Relaxed surfaces of BaAgAs (P63/mmc)

Miller indices refer to the conventional cell with roughly a = 4.6 Å, c = 8.9 Å. A slab's termination, or an adsorbate's site, needn't be the most stable one. Unless it was free, the lattice is the bulk crystal's, which may come from another functional.

A (10-12) slab (10 Ag, 10 As and 10 Ba atoms), relaxed in r2SCAN+rVV10:
30
Lattice="4.6071 0 0 0 11.9609 0 0 0 28.6793" pbc="T T F"
As 2.304 4.162 8.108
Ag 0 9.79 8.075
Ba 0 6.415 8.204
Ba 2.304 0.761 8.509
Ag 0 3.19 8.87
As 2.304 9.291 8.866
Ag 2.304 7.339 10.745
As 0 1.329 10.849
Ba 2.304 3.953 11.368
Ba 0 9.902 11.427
As 0 6.557 11.816
Ag 2.304 0.478 11.875
Ag 0 4.759 13.797
As 2.304 10.716 13.881
Ba 0 1.313 14.34
Ba 2.304 7.294 14.34
As 2.304 3.872 14.799
Ag 0 9.828 14.882
Ag 2.304 2.148 16.804
As 0 8.03 16.863
Ba 0 4.685 17.253
Ba 2.304 10.635 17.311
As 0 1.298 17.83
Ag 2.304 7.248 17.934
As 2.304 5.297 19.813
Ag 0 11.398 19.81
Ba 2.304 1.865 20.17
Ba 0 8.173 20.475
Ag 0 4.798 20.604
As 2.304 10.426 20.571

A (11-24) slab (14 Ag, 14 As and 14 Ba atoms), relaxed in r2SCAN+rVV10:
42
Lattice="7.9798 0 0 0 12.8175 0 0 0 25.4077" pbc="T T F"
Ba 0.12 6.366 7.921
Ba 7.86 12.775 7.921
As 1.317 3.41 8.031
As 6.662 9.819 8.031
Ag 6.838 2.973 8.248
Ag 1.142 9.382 8.248
Ag 2.568 1.536 9.373
Ag 5.411 7.944 9.373
As 5.202 1.504 9.514
Ba 3.966 4.68 9.456
As 2.778 7.913 9.514
Ba 4.014 11.088 9.456
As 6.661 6.229 10.997
Ag 1.356 6.254 11.036
As 1.319 12.638 10.997
Ag 6.623 12.662 11.036
Ba 0.049 3.061 11.234
Ba 7.93 9.47 11.234
Ba 3.99 1.441 12.704
As 2.712 4.645 12.704
Ag 5.349 4.645 12.704
Ba 3.99 7.85 12.704
Ag 2.631 11.054 12.704
As 5.268 11.054 12.704
Ba 0.049 6.229 14.173
Ba 7.93 12.638 14.173
Ag 1.356 3.037 14.371
As 6.661 3.061 14.411
Ag 6.623 9.445 14.371
As 1.319 9.47 14.411
As 2.778 1.377 15.893
As 5.202 7.786 15.893
Ag 5.411 1.346 16.035
Ba 3.966 4.611 15.952
Ag 2.568 7.755 16.035
Ba 4.014 11.019 15.952
Ag 6.838 6.317 17.159
Ag 1.142 12.726 17.159
As 1.317 5.88 17.377
As 6.662 12.289 17.377
Ba 0.12 2.924 17.486
Ba 7.86 9.333 17.486

A (10-11) slab (16 Ag, 16 As and 16 Ba atoms), relaxed in r2SCAN+rVV10:
48
Lattice="9.2143 0 0 2.3036 9.7624 0 0 0 30.3658" pbc="T T F"
Ba 9.216 4.1 8.226
Ag 2.328 1.317 8.514
Ag 6.842 1.359 8.504
As 4.588 0.711 9.337
As 9.196 1.081 9.366
Ba 4.63 7.936 9.652
Ba 9.217 8.077 9.797
As 2.236 5.606 10.044
As 6.986 5.593 10.046
Ag 4.608 4.968 11.089
Ag 9.219 5.015 11.379
Ba 2.354 2.49 11.585
Ba 6.862 2.493 11.598
Ag 6.899 9.585 11.831
Ag 2.319 9.653 11.786
As 4.593 9.078 12.994
As 9.229 9.104 13.018
Ba 2.337 6.491 13.34
Ba 6.879 6.482 13.346
As 4.606 3.927 13.667
As 9.215 3.89 13.744
Ag 2.324 3.377 14.921
Ag 6.89 3.389 14.931
Ba 4.609 0.798 15.189
Ba 9.213 0.811 15.177
Ag 4.587 7.994 15.445
Ag 9.235 7.983 15.435
As 6.91 7.481 16.622
As 2.304 7.444 16.698
Ba 4.574 4.881 17.025
Ba 9.246 4.89 17.02
As 6.896 2.268 17.348
As 2.318 2.293 17.372
Ag 9.226 1.787 18.535
Ag 4.591 1.718 18.58
Ba 4.557 8.882 18.781
Ba 9.263 8.878 18.768
Ag 6.906 6.357 18.987
Ag 2.303 6.404 19.277
As 4.675 5.766 20.322
As 9.139 5.779 20.32
Ba 6.908 3.295 20.568
Ba 2.28 3.436 20.714
As 4.626 0.528 21
As 9.233 0.898 21.029
Ag 2.279 0.292 21.852
Ag 6.98 0.25 21.862
Ba 6.909 7.272 22.14

A (10-13) slab (20 Ag, 20 As and 20 Ba atoms), relaxed in r2SCAN+rVV10:
60
Lattice="9.2143 0 0 2.3036 14.9217 0 0 0 27.7119" pbc="T T F"
Ba 9.214 0.339 8.016
Ag 4.608 2.745 8.241
Ag 9.214 3.499 8.367
As 2.252 2.543 8.982
As 6.964 2.539 8.984
Ba 2.351 5.973 9.243
Ba 6.861 5.97 9.242
As 2.3 9.41 9.527
As 6.914 9.357 9.519
Ag 9.224 8.266 10.048
Ag 4.597 8.301 10.068
Ba 4.65 11.6 10.147
Ba 9.173 11.591 10.148
Ag 2.378 0.223 10.389
Ag 6.837 0.221 10.39
As 2.304 14.065 11.007
As 6.911 14.172 11.309
Ba 4.606 2.609 11.576
Ba 9.216 2.597 11.628
As 9.216 6.015 11.594
As 4.605 6.056 11.65
Ag 2.305 4.987 12.486
Ag 6.91 4.985 12.48
Ba 2.298 8.502 12.671
Ba 6.916 8.491 12.677
Ag 2.304 11.962 12.677
Ag 6.911 11.961 12.739
As 4.601 10.968 13.595
As 9.22 10.971 13.6
Ba 4.607 14.381 13.856
Ba 9.214 14.381 13.856
As 2.31 2.873 14.117
As 6.905 2.87 14.112
Ag 4.607 1.879 15.035
Ag 9.214 1.88 14.973
Ba 4.612 5.338 15.041
Ba 9.209 5.35 15.035
Ag 4.606 8.853 15.226
Ag 9.215 8.856 15.231
As 2.305 7.784 16.062
As 6.909 7.826 16.118
Ba 2.305 11.232 16.136
Ba 6.909 11.244 16.084
As 2.304 14.591 16.403
As 6.91 14.698 16.705
Ag 4.532 13.617 17.322
Ag 9.288 13.62 17.322
Ba 2.26 2.241 17.565
Ba 6.952 2.25 17.564
Ag 2.313 5.54 17.644
Ag 6.901 5.574 17.664
As 4.61 4.431 18.185
As 9.211 4.484 18.193
Ba 4.559 7.868 18.469
Ba 9.264 7.871 18.47
As 4.659 11.298 18.73
As 9.161 11.301 18.728
Ag 6.911 10.342 19.345
Ag 2.302 11.096 19.47
Ba 6.911 13.502 19.696
